Relaxed point defects in Na4CO4 (C2/c)

Each is one defect in a periodic cell, named by the atoms that it adds and removes. Nearby atoms may have rearranged, and its site needn't be the most stable one. Unless it was free, the lattice is the bulk crystal's, which may come from another functional.

F in place of one O atom (C8FNa32O31, charge +1), loosely relaxed in r2SCAN:
72
Lattice="0 9.9177 0 -4.9623 4.9588 7.3844 6.1392 4.9588 7.3224" pbc="T T T"
O 0.102 7.097 0.914
Na 0.818 3.532 0.997
C -0.524 6.25 1.86
O 0.46 5.418 2.47
Na 0.891 8.569 2.699
O 1.578 2.155 2.78
O -1.134 7.106 2.803
Na -0.285 10.997 3.241
Na 2.532 6.101 3.325
Na 0.854 3.856 4.139
Na -1.863 8.744 4.08
O -1.113 12.689 4.542
Na -0.079 6.493 4.65
O 1.827 7.802 4.616
Na 2.573 11.312 4.641
O 0.181 9.451 4.836
O -2.671 4.37 4.942
O 2.986 4.48 4.887
C -2.012 13.225 5.292
C 1.167 8.678 5.522
C 3.958 13.547 5.475
O 5.006 4.42 6.04
F 0.025 4.855 6.081
O 2.115 9.545 6.13
O -3.402 9.321 6.225
Na 2.318 6.303 6.365
Na -3.185 6.407 6.422
Na -0.204 11.173 6.357
Na 5.213 11.286 6.354
O -2.322 12.615 6.399
O 0.526 7.869 6.478
O 3.364 12.728 6.464
Na 4.12 8.789 6.949
Na -1.374 8.787 7.057
Na -4.167 13.721 7.063
Na 1.585 13.776 7.114
Na 5.255 6.064 7.634
Na 2.539 11.097 7.736
Na -0.199 6.198 7.765
Na -3.042 10.941 7.801
O 3.401 7.093 8.217
O 0.617 12.131 8.2
O -2.137 7.108 8.272
Na -1.291 13.497 8.346
Na 1.495 8.602 8.36
Na 4.34 13.477 8.359
O -0.95 10.433 8.582
O 4.608 10.401 8.565
O -3.776 15.376 8.575
O 1.757 15.413 8.677
C -2.77 6.261 9.208
C 2.799 6.288 9.21
C 0.034 11.273 9.175
O 1.055 10.476 9.769
O -1.806 15.325 9.809
O 3.786 15.357 9.807
Na 4.186 8.524 9.891
Na 1.38 13.484 10.045
Na -1.47 8.547 10.065
O -0.578 12.12 10.127
O 2.247 7.182 10.172
Na 3.109 11.039 10.623
Na 0.293 16.027 10.581
Na 1.357 8.82 11.37
Na -1.272 13.792 11.428
O 2.352 12.683 11.92
Na 2.819 15.884 11.939
O -0.452 17.621 11.9
Na 0.333 11.282 12.015
O 0.836 14.447 12.219
C 1.729 13.537 12.868
O 1.018 12.722 13.767

F in place of one O atom (C8FNa32O31, charge -1), loosely relaxed in r2SCAN:
72
Lattice="0 9.9177 0 -4.9623 4.9588 7.3844 6.1392 4.9588 7.3224" pbc="T T T"
O 0.135 7.093 0.898
Na 0.805 3.657 1.004
C -0.521 6.26 1.828
O 0.422 5.467 2.512
Na 0.924 8.648 2.65
O -1.223 7.128 2.712
O 1.56 2.245 2.797
Na -0.359 11.073 3.249
Na 2.498 6.074 3.296
Na -1.833 8.792 4.043
Na 0.646 3.814 4.126
Na -0.192 6.524 4.554
O 1.761 7.802 4.563
O -1.31 12.495 4.621
Na 2.502 11.308 4.657
O 3.118 4.509 4.836
O 0.23 9.544 4.817
O -2.637 4.534 4.944
C -2.358 13.093 5.441
C 1.145 8.689 5.49
C 3.987 13.517 5.45
F 0.459 5.041 5.858
O 5.045 4.321 6.098
O 2.158 9.477 6.118
O -3.427 9.376 6.241
Na 2.265 6.251 6.262
Na -3.139 6.323 6.408
O 0.452 7.919 6.438
Na -0.316 11.399 6.383
O 3.31 12.711 6.413
O -1.879 13.159 6.768
Na 4.146 8.756 6.99
Na -1.42 8.816 7.1
Na -4.02 13.746 7.05
Na 1.494 13.657 7.1
Na -0.274 6.087 7.542
Na -2.915 11.223 7.526
Na 5.23 6.052 7.616
Na 2.612 11.044 7.715
O 3.328 7.025 8.116
O -2.1 7.061 8.317
Na 1.439 8.555 8.342
O 0.731 12.036 8.333
Na 4.356 13.466 8.267
O 4.671 10.355 8.501
O -0.961 10.446 8.621
O 1.676 15.334 8.571
O -3.867 15.478 8.623
Na -1.147 13.517 8.66
C 2.711 6.227 9.108
C -2.828 6.296 9.26
C 0.071 11.201 9.262
O 3.701 15.28 9.702
O 1.012 10.321 9.855
O -1.94 15.3 9.92
O 2.146 7.105 10.041
Na 4.053 8.492 10.077
Na -1.419 8.572 10.085
Na 1.48 13.478 10.068
O -0.513 12.055 10.242
Na 0.225 15.998 10.533
Na 3.081 11.009 10.689
Na 1.52 8.633 11.528
Na -1.275 13.741 11.553
Na 2.9 15.955 11.842
O 2.414 12.717 11.941
O -0.438 17.577 11.884
Na 0.376 11.12 12.048
O 0.84 14.43 12.197
C 1.749 13.548 12.865
Na 0.381 16.284 13.664
O 1.044 12.713 13.76

F in place of one O atom (C8FNa32O31, atomic moments summing to 0.6 μB), loosely relaxed in r2SCAN:
72
Lattice="0 9.9177 0 -4.9623 4.9588 7.3844 6.1392 4.9588 7.3224" pbc="T T T"
O 0.1 7.105 0.881
Na 0.781 3.596 1.007
C -0.507 6.258 1.833
O 0.489 5.479 2.483
O -1.181 7.105 2.748
Na 0.932 8.617 2.665
O 1.563 2.209 2.801
Na -0.334 11.051 3.23
Na 2.543 6.091 3.34
Na -1.836 8.779 4.03
Na 0.756 3.856 4.145
Na -0.123 6.522 4.593
O 1.796 7.809 4.591
O -1.22 12.612 4.557
Na 2.54 11.308 4.655
O 0.207 9.509 4.812
O 3.04 4.465 4.875
O -2.668 4.479 5.017
C -2.221 13.127 5.335
C 1.151 8.694 5.503
C 3.983 13.511 5.461
F 0.253 4.967 5.985
O 5.029 4.365 6.059
O 2.124 9.52 6.13
O -3.438 9.388 6.247
Na 2.226 6.247 6.309
Na 5.28 11.284 6.311
Na -3.167 6.367 6.422
Na -0.291 11.293 6.351
O 3.364 12.695 6.445
O 0.473 7.91 6.451
O -2.105 12.819 6.655
Na 4.117 8.763 6.956
Na -1.416 8.809 7.068
Na -4.075 13.746 7.051
Na 1.565 13.691 7.094
Na 5.218 6.061 7.609
Na -0.221 6.187 7.672
Na 2.6 11.054 7.749
Na -2.975 11.041 7.781
O 3.335 7.056 8.138
O -2.129 7.087 8.293
O 0.691 12.068 8.258
Na 4.37 13.478 8.304
Na 1.429 8.604 8.351
O 4.681 10.339 8.537
Na -1.173 13.519 8.481
O -0.91 10.403 8.623
O 1.714 15.348 8.606
O -3.849 15.452 8.598
C 2.733 6.257 9.137
C -2.819 6.29 9.237
C 0.081 11.231 9.224
O 3.731 15.331 9.738
O 1.076 10.42 9.839
O -1.897 15.305 9.854
Na 4.084 8.482 9.962
O 2.164 7.137 10.081
Na -1.466 8.55 10.078
Na 1.446 13.461 10.057
O -0.535 12.088 10.177
Na 0.244 15.999 10.543
Na 3.122 11.012 10.714
Na 1.445 8.733 11.441
Na -1.269 13.761 11.486
O 2.41 12.725 11.947
Na 2.857 15.925 11.873
O -0.436 17.594 11.875
Na 0.369 11.218 12.031
O 0.841 14.444 12.189
C 1.739 13.561 12.869
O 1.032 12.727 13.759
